Relaxed structures: amorphous Y38B31Si31 oxide

A learned potential made each cell by melting and quenching, and DFT then relaxed it at 0 K.

A cell of the glass, with its volume free (B12O63Si12Y14), relaxed in r2SCAN+rVV10:
101
Lattice="10.7594 0 0 0 10.7594 0 0 0 10.7594" pbc="T T T"
Si 9.021 2.998 0.014
Si 5.856 7.392 0.014
O 2.161 0.694 0.107
O 9.272 4.604 0.139
Si 3.725 0.491 0.249
Y 2.323 7.584 0.268
O 6.241 5.884 0.433
O 0.073 6.614 0.434
O 2.695 5.339 0.493
Y 9.084 8.352 0.513
Y 10.756 0.497 0.614
O 4.443 1.793 0.947
O 0.678 9.15 1.048
O 4.218 9.954 1.17
Si 9.843 5.611 1.3
O 6.238 8.367 1.289
O 9.277 2.245 1.394
O 8.712 10.275 1.388
O 8.591 6.51 1.728
Si 5.481 9.558 2.124
O 10.707 4.808 2.366
B 0.894 8.761 2.411
O 1.782 7.576 2.455
B 8.077 10.399 2.539
Si 4.508 2.066 2.552
Y 6.316 5.455 2.591
O 6.688 10.555 2.604
O 0.318 0.997 2.792
O 5.746 3.084 2.882
Y 2.211 5.196 2.907
O 3.174 2.893 3.049
O 4.225 6.026 3.015
O 10.299 8.603 3.049
O 1.658 9.799 3.254
O 4.48 0.716 3.384
B 1.253 0.327 3.49
Y 9.939 3.059 3.478
O 7.826 3.808 3.46
O 5.051 8.777 3.506
B 6.86 2.915 3.804
O 8.713 10.302 3.76
B 9.757 9.414 4.003
O 7.011 6.843 4.153
O 1.229 3.58 4.294
Y 2.984 7.996 4.331
Si 2.428 2.551 4.518
O 1.768 1.003 4.619
Si 5.928 7.896 4.685
O 6.832 2.042 4.821
O 1.727 6.232 4.863
Y 5.709 0.156 5.1
O 10.058 9.33 5.34
O 9.143 5.363 5.411
O 6.82 9.018 5.417
O 4.75 7.244 5.553
O 3.828 9.784 5.686
O 3.353 2.658 5.805
O 9.889 2.778 5.784
Y 8.536 7.347 5.92
O 1.677 9.038 5.933
B 2.657 9.995 6.304
Si 1.247 6.17 6.429
B 0.327 8.799 6.379
Si 9.702 4.282 6.451
O 0.07 7.392 6.537
Y 0.306 1.085 6.675
O 0.417 4.85 6.946
O 2.354 0.215 7.178
O 5.514 0.724 7.255
O 2.592 6.397 7.279
O 7.002 6.977 7.545
O 0.024 9.636 7.514
O 9.121 0.713 7.62
O 8.639 4.092 7.691
Y 4.525 7.071 7.728
Y 3.495 1.973 7.844
O 8.259 8.906 7.831
Y 7.405 2.118 7.983
O 1.243 2.35 8.24
O 5.801 9 8.18
B 7.09 8.205 8.304
Si 9.363 10.001 8.284
O 5.367 3.058 8.384
Si 5.715 10.58 8.62
O 5.36 5.359 8.779
B 4.791 4.158 8.921
O 7.029 0.345 9.313
Y 7.693 5.413 9.256
O 9.493 6.781 9.268
O 1.138 7.336 9.267
B 0.702 2.881 9.352
O 3.478 3.906 9.409
O 4.339 0.231 9.487
B 10.757 6.844 9.722
O 10.243 2.34 9.815
O 7.142 7.823 9.779
O 9.729 9.959 9.832
O 7.648 3.058 9.958
O 4.404 7.655 10.13
O 1.248 3.841 10.16
B 2.503 4.424 10.286

A cell of the glass, with its volume free (B11O63Si12Y15), relaxed in r2SCAN+rVV10:
101
Lattice="10.9506 0 0 0 10.9506 0 0 0 10.9506" pbc="T T T"
Si 1.461 5.515 0.318
Y 4.215 3.023 0.532
O 5.686 5.264 0.538
O 10.844 5.161 0.596
O 3.534 8.88 0.613
O 1.87 1.494 0.785
O 2.303 4.196 0.792
O 8.297 4.694 0.763
O 5.811 8.031 0.906
O 4.864 1.031 1.034
B 5.657 10.883 1.103
O 9.965 0.078 1.153
Si 9.201 1.478 1.29
B 4.513 8.324 1.348
O 1.918 6.688 1.43
Si 6.876 4.694 1.473
Y 1.083 10.314 1.45
O 10.168 2.748 1.671
O 6.42 3.165 1.852
O 5.657 10.269 2.34
O 7.99 1.43 2.383
O 8.553 8.639 2.401
Y 9.726 5.058 2.488
B 6.956 2.213 2.748
Y 1.296 2.889 2.652
B 1.788 6.329 2.733
O 4.324 7.891 2.677
O 3.648 2.826 2.767
O 7.133 5.516 2.886
B 9.745 8.325 2.927
O 10.848 9.175 3.026
Y 3.871 0.546 3.132
O 1.512 0.798 3.213
O 1.068 5.259 3.151
B 3.084 8.237 3.237
O 2.674 9.506 3.279
O 9.925 7.012 3.418
Y 6.673 8.527 3.352
O 4.855 4.669 3.677
O 2.308 7.175 3.702
B 3.857 3.751 3.762
O 6.422 2.125 3.992
O 10.356 3.8 4.293
Si 6.199 5.331 4.304
O 2.892 3.764 4.719
Y 0.651 10.352 4.772
O 6.01 6.787 4.92
O 7.102 9.706 5.024
O 4.274 0.712 5.14
O 7.045 4.3 5.22
Y 0.272 6.373 5.159
Si 7.05 2.65 5.444
O 8.617 2.209 5.515
Si 10.138 2.789 5.546
O 0.344 1.652 5.667
O 0.897 8.288 5.944
O 9.862 10.296 5.977
Si 2.9 4.481 6.241
O 2.69 9.946 6.166
O 1.842 5.635 6.277
Si 4.073 10.858 6.493
O 4.454 4.777 6.64
O 9.639 5.902 6.611
Si 6.962 9.607 6.604
O 6.202 2.219 6.697
Si 2.134 8.585 6.903
O 5.371 9.977 6.943
O 10.32 3.583 7.006
O 7.206 8.073 7.136
B 9.392 10.747 7.129
O 2.477 3.268 7.217
Y 5.371 6.795 7.277
O 3.386 7.683 7.298
B 9.868 4.836 7.43
O 8.031 10.508 7.535
O 3.472 0.798 7.693
Y 1.232 1.631 7.767
Y 4.532 2.737 7.942
O 10.154 0.423 8.126
O 1.632 9.012 8.437
Y 8.66 7.105 8.468
O 10.206 8.613 8.684
O 9.608 5.025 8.753
O 6.855 5.817 8.908
B 0.424 9.07 9.152
O 4.34 5.856 9.282
O 5.325 8.385 9.297
Y 3.207 7.71 9.65
O 5.563 3.54 9.707
O 0.635 2.332 9.819
O 3.004 2.278 9.791
Si 5.684 5.163 9.799
O 1.659 6.228 9.871
Y 9.16 10.461 9.966
O 7.894 8.548 10.094
Y 9.803 3.593 10.333
O 0.472 9.702 10.358
B 1.833 2.062 10.476
Si 6.339 8.805 10.456
O 8.662 1.711 10.712
O 6.348 10.396 10.944

A cell of the glass, with its volume free (B12O61Si11Y14), relaxed in r2SCAN+rVV10:
98
Lattice="10.9189 0 0 0 10.9189 0 0 0 10.9189" pbc="T T T"
B 6.164 8.983 0.002
Y 3.282 1.906 0.062
O 10.198 8.209 0.098
O 1.091 1.397 0.518
O 7.926 6.479 0.623
O 5.061 9.372 0.648
Si 3.525 9.913 0.637
Y 8.594 4.468 0.715
O 5.6 1.816 0.831
O 7.368 9.041 0.781
O 2.612 8.653 1.013
Si 10.575 0.85 1.113
B 10.248 7.938 1.426
O 9.829 2.314 1.547
O 2.874 5.881 1.453
Si 7.691 7.663 1.649
O 3.395 0.257 1.688
O 3.595 3.532 1.672
B 3.699 4.901 1.879
O 0.464 7.52 1.982
O 9.146 8.128 2.332
O 7.332 3.901 2.421
O 10.812 0.052 2.505
O 9.777 4.747 2.63
O 1.09 3.272 2.74
O 4.836 5.177 2.725
O 6.565 7.345 2.731
Y 5.537 2.891 2.779
Si 10.372 3.266 2.785
Y 2.465 7.573 3.041
Y 2.003 0.92 3.186
Si 5.526 6.438 3.647
B 1.813 3.802 3.833
O 1.844 9.636 3.847
O 4.307 7.36 4.075
Y 10.472 9.158 4.071
O 9.933 2.688 4.209
O 1.774 5.143 4.168
O 4.95 1.451 4.4
Y 8.208 4.54 4.379
O 2.479 2.871 4.508
O 0.733 7.41 4.569
O 7.228 2.509 4.816
O 6.439 5.75 4.785
O 2.435 0.423 5.247
B 2.221 9.993 5.17
Si 0.972 6.042 5.307
Si 6.088 1.578 5.488
O 9.182 8.457 5.643
O 10.52 5.242 5.658
O 10.565 10.853 5.753
Y 9.107 1.697 5.911
O 7.033 0.255 5.982
O 2.246 9.164 6.201
Y 2.205 2.134 6.581
O 8.674 3.847 6.578
O 1.817 6.225 6.653
O 5.751 2.128 7.014
Si 10.155 4.316 6.98
B 9.211 8.594 6.961
O 0.13 2.939 7.058
O 5.598 9.572 7.113
B 6.6 10.439 7.115
B 10.904 10.494 7.052
O 3.392 3.83 7.321
O 3.764 0.939 7.598
O 3.947 7.483 7.748
O 10.13 9.473 7.669
O 0.913 0.276 7.795
Y 6.13 7.412 7.769
B 4.854 1.647 7.925
O 8.338 8.016 7.856
Si 2.467 6.888 7.965
Y 3.251 9.717 8.029
O 9.122 1.253 8.105
O 10.448 5.262 8.269
O 7.258 10.746 8.329
B 8.005 0.931 8.743
Si 3.046 4.158 8.826
O 1.736 8.044 8.843
O 5.98 5.637 8.905
O 2.413 5.65 9.088
Y 0.064 1.774 9.313
O 5.111 1.788 9.285
O 2.069 2.955 9.374
B 5.639 4.622 9.647
B 10.348 4.78 9.572
O 6.368 8.566 9.667
Y 8.772 9.176 9.745
O 9.761 3.55 9.779
O 4.333 4.146 9.873
O 7.638 1.468 9.951
O 3.241 10.618 10.12
O 6.62 3.807 10.291
Si 6.273 2.194 10.366
O 9.864 0.192 10.729
O 10.688 5.504 10.652
Y 1.393 7.002 10.84

A cell of the glass, with its volume free (B12O63Si12Y14), relaxed in r2SCAN+rVV10:
101
Lattice="10.8667 0 0 0 10.8667 0 0 0 10.8667" pbc="T T T"
Si 10.205 8.977 0.037
O 4.078 0.602 0.091
O 4.994 8.806 0.245
O 7.152 4.708 0.475
O 10.508 1.725 0.589
Si 4.121 10.012 0.78
Y 9.052 3.39 0.948
O 7.329 7.372 0.924
O 0.53 8.18 0.913
O 2.502 9.632 0.9
O 8.978 9.485 0.965
O 2.719 2.604 1.214
B 1.857 8.449 1.258
Y 4.881 2.122 1.496
O 5.099 5.955 1.54
Si 6.73 5.991 1.504
Y 0.676 5.76 1.595
B 10.287 0.994 1.703
O 2.611 7.41 1.682
O 0.34 0.049 2.071
O 4.664 10.576 2.245
O 6.907 2.156 2.327
O 9.915 4.459 2.43
O 9.221 1.358 2.49
Si 2.532 3.255 2.696
O 2.375 4.874 2.653
O 7.468 5.853 2.921
Y 8.202 8.315 2.885
B 0.077 9.986 3.109
O 7.099 10.465 3.148
Si 7.772 1.128 3.206
O 1.181 2.522 3.214
O 10.694 6.931 3.262
Y 3.977 6.572 3.385
O 5.631 8.33 3.394
O 1.192 9.215 3.435
O 3.913 2.882 3.486
Si 5.534 9.915 3.479
O 9.736 9.733 3.584
Si 0.799 7.82 4.22
B 0.52 2.184 4.34
Y 9.056 5.237 4.353
O 7.936 1.557 4.748
O 2.188 7.128 4.68
O 0.646 0.935 4.821
O 8.64 7.403 4.841
O 5.012 10.672 4.762
O 10.602 3.138 4.988
O 4.96 5.508 4.979
B 0.607 4.153 5.443
O 1.916 3.948 5.643
O 0.021 5.368 5.616
O 10.84 8.139 5.625
Y 4.1 3.379 5.832
B 9.456 7.886 5.795
B 0.253 0.434 6.049
B 4.32 10.736 5.959
B 4.819 6.056 6.239
O 9.731 0.276 6.303
Si 8.359 1.146 6.261
O 4.133 1.076 6.514
O 3.916 9.532 6.508
O 8.237 5.024 6.554
O 6.082 3.318 6.742
Y 1.693 6.229 6.793
O 5.756 6.929 6.775
O 7.188 0.25 6.92
O 3.745 5.668 6.951
O 1.067 10.826 6.958
O 9.051 8.079 7.069
O 8.555 2.479 7.159
Si 7.516 3.747 7.231
O 1.862 8.227 7.815
Si 3.23 9.08 7.93
O 3.615 3.217 7.986
B 5.618 7.479 8.022
Y 10.596 9.449 7.982
B 7.322 10.723 8.252
O 10.851 6.134 8.392
Y 8.655 6.407 8.36
O 1.492 4.207 8.475
O 4.38 7.945 8.512
B 2.413 3.166 8.579
Y 4.405 1.245 8.742
O 6.725 7.561 8.815
O 8.488 10.272 8.778
O 7.477 4.235 8.864
O 3.128 10.268 8.985
O 6.209 10.725 9.057
O 2.123 2.049 9.281
Si 0.699 5.203 9.503
O 5.158 5.342 9.669
O 9.486 7.98 9.839
Si 6.234 4.231 9.979
O 0.181 10.084 10.075
O 5.669 2.762 10.318
Y 7.248 9.066 10.317
O 1.847 5.931 10.409
O 10.473 4.666 10.593
Y 3.932 6.773 10.574
Y 1.634 0.779 10.831

A cell of the glass, with its volume free (B11O63Si12Y15), relaxed in r2SCAN+rVV10:
101
Lattice="10.8556 0 0 0 10.8556 0 0 0 10.8556" pbc="T T T"
B 5.147 7.035 0.239
O 0.542 8.069 0.165
O 6.534 10.83 0.194
O 8.327 7.556 0.449
B 1.247 10.533 0.429
B 7.416 0.954 0.478
Si 1.14 6.607 0.534
O 2.542 10.334 0.522
O 4.518 2.204 0.643
Y 5.944 4.222 0.733
O 0.899 3.06 1.175
O 8.005 4.633 1.334
O 0.008 5.725 1.266
O 5.331 6.278 1.33
Y 9.416 3.015 1.368
O 0.315 10.82 1.44
O 8.207 0.904 1.595
O 2.356 6.548 1.642
Y 7.327 9.192 1.655
O 4.884 9.132 1.851
Si 4.467 2.176 2.245
Y 8.973 6.288 2.3
O 5.783 3.028 2.697
Y 1.503 4.6 2.66
O 4.287 0.691 2.844
O 9.31 9.33 2.828
Si 10.792 10.014 2.814
O 3.227 2.978 3.085
Y 3.942 7.191 3.079
O 7.154 7.662 3.144
Si 4.879 10.079 3.188
O 10.318 4.256 3.318
O 1.148 9.116 3.31
O 8.541 2.819 3.489
O 6.442 10.32 3.527
Y 8.077 0.749 3.952
O 10.616 0.322 4.092
O 5.489 5.96 4.055
B 9.427 3.663 4.18
O 2.227 6.198 4.234
B 6.685 6.77 4.231
O 3.974 9.212 4.204
O 7.9 5.876 4.31
O 10.495 6.956 4.469
Y 6.718 4.084 4.572
Si 3.101 2.602 4.717
Y 2.052 10.049 5.03
O 2.684 1.15 5.081
Y 8.709 8.1 5.113
O 1.936 3.639 5.152
Si 1.023 6.635 5.216
O 6.943 1.923 5.432
O 4.603 2.845 5.359
O 9.168 3.88 5.46
O 6.611 7.574 5.498
B 10.245 10.802 5.47
O 8.98 10.311 5.57
O 1.511 7.963 6.11
Si 5.569 1.797 6.216
O 0.307 0.054 6.441
O 5.089 0.284 6.399
O 0.825 5.5 6.426
Si 1.537 4.021 6.739
O 6.707 4.862 6.918
O 9.02 7.151 7.046
O 3.128 9.607 7.002
O 3.746 6.992 7.296
O 0.262 3.214 7.352
Y 9.454 4.85 7.383
Si 2.598 8.061 7.369
Y 5.909 7.116 7.489
O 2.832 3.813 7.634
O 5.672 2.466 7.7
Si 4.43 10.371 7.669
Si 6.514 3.822 8.128
B 9.717 7.32 8.237
Y 0.071 1.268 8.438
O 5.3 9.221 8.38
O 8.044 3.336 8.543
O 8.795 1.068 8.682
O 1.817 8.335 8.749
O 10.02 8.629 8.666
O 3.974 0.531 8.847
O 10.195 6.246 8.876
B 8.201 2.092 9.243
O 7.297 6.72 9.208
Y 3.711 2.817 9.373
O 5.691 4.262 9.405
Si 0.494 8.783 9.564
O 1.7 2.153 9.885
O 0.597 10.382 9.97
O 1.875 5.951 10.091
O 10.312 2.634 10.226
O 4.076 6.903 10.25
B 3.206 5.766 10.416
B 7.381 7.368 10.351
O 7.57 2.116 10.521
Y 4.532 9.985 10.566
B 0.758 2.67 10.725
O 3.648 4.578 10.843
O 6.084 8.043 10.764

A cell of the glass, with its volume free (B12O61Si11Y14), relaxed in r2SCAN+rVV10:
98
Lattice="10.6374 0 0 0 10.6374 0 0 0 10.6374" pbc="T T T"
B 8.29 0.471 0.055
O 6.811 3.139 0.147
O 8.649 7.199 0.064
Y 10.623 4.174 0.223
B 10.001 6.99 0.153
Si 3.36 10.008 0.307
O 7.081 0.797 0.812
B 6.365 1.967 0.825
B 4.675 6.875 0.818
Y 7.223 8.677 0.793
O 3.327 7.08 0.881
O 1.948 9.416 0.92
O 9.363 0.264 1.07
Y 3.291 2.76 1.148
O 0.25 7.163 1.169
O 0.984 2.202 1.372
O 5.304 2.079 1.611
O 4.452 9.996 1.596
O 5.213 5.964 1.687
O 9.632 3.456 2.319
Y 1.88 7.682 2.497
O 7.735 5.82 2.598
B 4.352 5.559 2.68
Si 0.298 2.585 2.795
O 3.942 4.303 2.754
O 8.057 8.525 2.863
Si 4.054 0.085 3.033
O 3.177 1.432 3.024
Y 7.502 3.742 3.164
O 1.459 3.609 3.409
Y 9.163 10.457 3.355
O 1.21 5.993 3.583
O 3.967 6.569 3.587
Si 7.913 7.053 3.573
O 2.928 9.62 3.645
O 0.597 9.175 3.814
O 7.712 1.346 3.925
O 0.033 1.412 3.876
B 0.951 4.787 4.031
O 5.286 0.2 4.089
O 5.717 2.862 4.326
B 1.733 9.695 4.325
O 9.267 6.808 4.515
Y 3.527 3.048 4.57
O 6.668 7.201 4.625
Si 6.288 1.394 4.691
O 0.017 4.454 4.987
O 8.053 4.502 5.108
Si 3.587 6.342 5.175
Si 9.362 5.342 5.408
O 2.996 4.927 5.491
O 2.592 7.618 5.452
O 9.261 10.143 5.646
O 1.737 9.998 5.715
B 6.286 6.941 5.9
O 4.917 6.635 6.116
Y 10.228 8.202 6.063
Y 0.125 1.223 6.186
O 6.327 1.229 6.331
O 2.095 2.222 6.274
Si 2.51 8.786 6.59
O 4.327 2.761 6.756
O 9.725 6.038 6.813
O 7.005 7.057 7.031
B 2.966 2.819 7.137
O 3.977 9.126 7.093
O 9.174 2.186 7.26
B 5.321 1.848 7.356
O 1.424 8.255 7.619
Y 7.956 0.021 7.747
B 4.86 10.061 7.736
O 4.528 0.717 7.844
O 9.232 8.525 7.982
O 6.043 9.476 8.035
O 10.436 10.577 8.137
O 2.533 3.591 8.162
O 6.136 2.514 8.354
Y 5.178 7.324 8.44
Y 8.487 6.169 8.595
B 10.152 9.316 8.662
Si 9.366 2.592 8.809
O 3.33 6.098 8.822
O 6.409 5.231 8.97
O 8.966 4.088 9.268
Si 3.104 4.571 9.305
O 0.232 2.47 9.439
Si 6.046 3.727 9.445
O 8.545 1.429 9.597
O 10.546 6.213 9.729
O 3.662 9.078 9.658
Y 1.837 7.621 9.836
O 0.099 8.999 9.83
O 4.446 3.834 9.932
O 8.007 9.9 9.922
Y 0.616 0.487 10.496
O 2.953 0.897 10.567
O 2.128 4.463 10.601
O 5.574 7.508 10.619
